Relaxed crystal structures

CaAg3O4 (Pm-3n), relaxed in r2SCAN:
{"group": "Pm-3n", "cell": {"a": 5.98}, "sites": [["Ag", "6c", 0.25, 0, 0.5], ["Ca", "2a", 0, 0, 0], ["O", "8e", 0.25, 0.25, 0.25]]}

Na5CaO2 (R-3m), relaxed in r2SCAN:
{"group": "R-3m", "cell": {"a": 3.549, "c": 53.57}, "sites": [["Ca", "3a", 0, 0, 0], ["O", "6c", 0, 0, 0.3579], ["Na", "6c", 0, 0, 0.7093], ["Na", "6c", 0, 0, 0.1089], ["Na", "3b", 0, 0, 0.5]]}

Na7Ca5O4 (R-3m), relaxed in r2SCAN:
{"group": "R-3m", "cell": {"a": 3.482, "c": 109.468}, "sites": [["Ca", "3a", 0, 0, 0], ["O", "6c", 0, 0, 0.6791], ["Ca", "6c", 0, 0, 0.3582], ["O", "6c", 0, 0, 0.0374], ["Ca", "6c", 0, 0, 0.7166], ["Na", "6c", 0, 0, 0.4128], ["Na", "6c", 0, 0, 0.1086], ["Na", "6c", 0, 0, 0.8045], ["Na", "3b", 0, 0, 0.5]]}

Na5Li4Ca3O4 (P-3m1), relaxed in r2SCAN:
{"group": "P-3m1", "cell": {"a": 3.437, "c": 30.098}, "sites": [["Ca", "1a", 0, 0, 0], ["O", "2d", "1/3", "2/3", 0.0456], ["Ca", "2d", "2/3", "1/3", 0.0911], ["O", "2c", 0, 0, 0.1365], ["Li", "2d", "1/3", "2/3", 0.1568], ["Li", "2c", 0, 0, 0.2052], ["Na", "2d", "2/3", "1/3", 0.2888], ["Na", "2d", "1/3", "2/3", 0.3941], ["Na", "1b", 0, 0, 0.5]]}

Na7Li2Ca3O4 (P-3m1), relaxed in r2SCAN:
{"group": "P-3m1", "cell": {"a": 3.414, "c": 33.995}, "sites": [["Ca", "1a", 0, 0, 0], ["O", "2d", "1/3", "2/3", 0.0405], ["Ca", "2d", "2/3", "1/3", 0.0811], ["O", "2c", 0, 0, 0.1215], ["Li", "2d", "1/3", "2/3", 0.1405], ["Na", "2c", 0, 0, 0.222], ["Na", "2d", "2/3", "1/3", 0.314], ["Na", "2d", "1/3", "2/3", 0.4069], ["Na", "1b", 0, 0, 0.5]]}

K2Na7Ca3O4 (R-3m), relaxed in r2SCAN:
{"group": "R-3m", "cell": {"a": 3.536, "c": 114.427}, "sites": [["Ca", "3a", 0, 0, 0], ["O", "6c", 0, 0, 0.6783], ["Ca", "6c", 0, 0, 0.3571], ["O", "6c", 0, 0, 0.0349], ["K", "6c", 0, 0, 0.7145], ["Na", "6c", 0, 0, 0.4177], ["Na", "6c", 0, 0, 0.1119], ["Na", "6c", 0, 0, 0.8058], ["Na", "3b", 0, 0, 0.5]]}

Na9Ca3O4 (R-3m), relaxed in r2SCAN:
{"group": "R-3m", "cell": {"a": 3.503, "c": 108.071}, "sites": [["Ca", "3a", 0, 0, 0], ["O", "6c", 0, 0, 0.6792], ["Ca", "6c", 0, 0, 0.3585], ["O", "6c", 0, 0, 0.0374], ["Na", "6c", 0, 0, 0.7132], ["Na", "6c", 0, 0, 0.4131], ["Na", "6c", 0, 0, 0.1087], ["Na", "6c", 0, 0, 0.8042], ["Na", "3b", 0, 0, 0.5]]}

Na5Ca5Au2O4 (R-3m), relaxed in r2SCAN:
{"group": "R-3m", "cell": {"a": 3.484, "c": 96.758}, "sites": [["Ca", "3a", 0, 0, 0], ["O", "6c", 0, 0, 0.6807], ["Ca", "6c", 0, 0, 0.3615], ["O", "6c", 0, 0, 0.0423], ["Ca", "6c", 0, 0, 0.7231], ["Au", "6c", 0, 0, 0.4118], ["Na", "6c", 0, 0, 0.1015], ["Na", "6c", 0, 0, 0.8006], ["Na", "3b", 0, 0, 0.5]]}

Na2CaO (P4/nmm), relaxed in r2SCAN:
{"group": "P4/nmm", "origin": 2, "cell": {"a": 3.408, "c": 33.103}, "sites": [["Ca", "2c", 0.25, 0.25, 0.0362], ["O", "2c", 0.25, 0.25, 0.9636], ["O", "2c", 0.25, 0.25, 0.1074], ["Ca", "2c", 0.25, 0.25, 0.8923], ["Na", "2c", 0.25, 0.25, 0.1874], ["Na", "2c", 0.25, 0.25, 0.7267], ["Na", "2c", 0.25, 0.25, 0.3636], ["Na", "2c", 0.25, 0.25, 0.5451]]}

CaTl5O2 (R-3m), relaxed in r2SCAN:
{"group": "R-3m", "cell": {"a": 3.446, "c": 55.583}, "sites": [["Ca", "3a", 0, 0, 0], ["O", "6c", 0, 0, 0.3568], ["Tl", "6c", 0, 0, 0.7187], ["Tl", "6c", 0, 0, 0.115], ["Tl", "3b", 0, 0, 0.5]]}

Ca3Tl8O4 (P-3m1), relaxed in r2SCAN:
{"group": "P-3m1", "cell": {"a": 3.443, "c": 32.367}, "sites": [["Ca", "1a", 0, 0, 0], ["O", "2d", "1/3", "2/3", 0.0424], ["Ca", "2d", "2/3", "1/3", 0.0848], ["O", "2c", 0, 0, 0.125], ["Tl", "2d", "1/3", "2/3", 0.1742], ["Tl", "2d", "2/3", "1/3", 0.2796], ["Tl", "2d", "1/3", "2/3", 0.3688], ["Tl", "2d", "2/3", "1/3", 0.4561]]}

CaTl4O2 (P-3m1), relaxed in r2SCAN:
{"group": "P-3m1", "cell": {"a": 3.451, "c": 15.524}, "sites": [["Ca", "1a", 0, 0, 0], ["O", "2d", "1/3", "2/3", 0.084], ["Tl", "2d", "2/3", "1/3", 0.1861], ["Tl", "2d", "1/3", "2/3", 0.4078]]}

Tl4Ca2O3 (P-3m1), relaxed in r2SCAN:
{"group": "P-3m1", "cell": {"a": 3.426, "c": 18.625}, "sites": [["O", "1a", 0, 0, 0], ["Ca", "2d", "1/3", "2/3", 0.074], ["O", "2d", "2/3", "1/3", 0.1441], ["Tl", "2c", 0, 0, 0.2297], ["Tl", "2d", "2/3", "1/3", 0.4206]]}
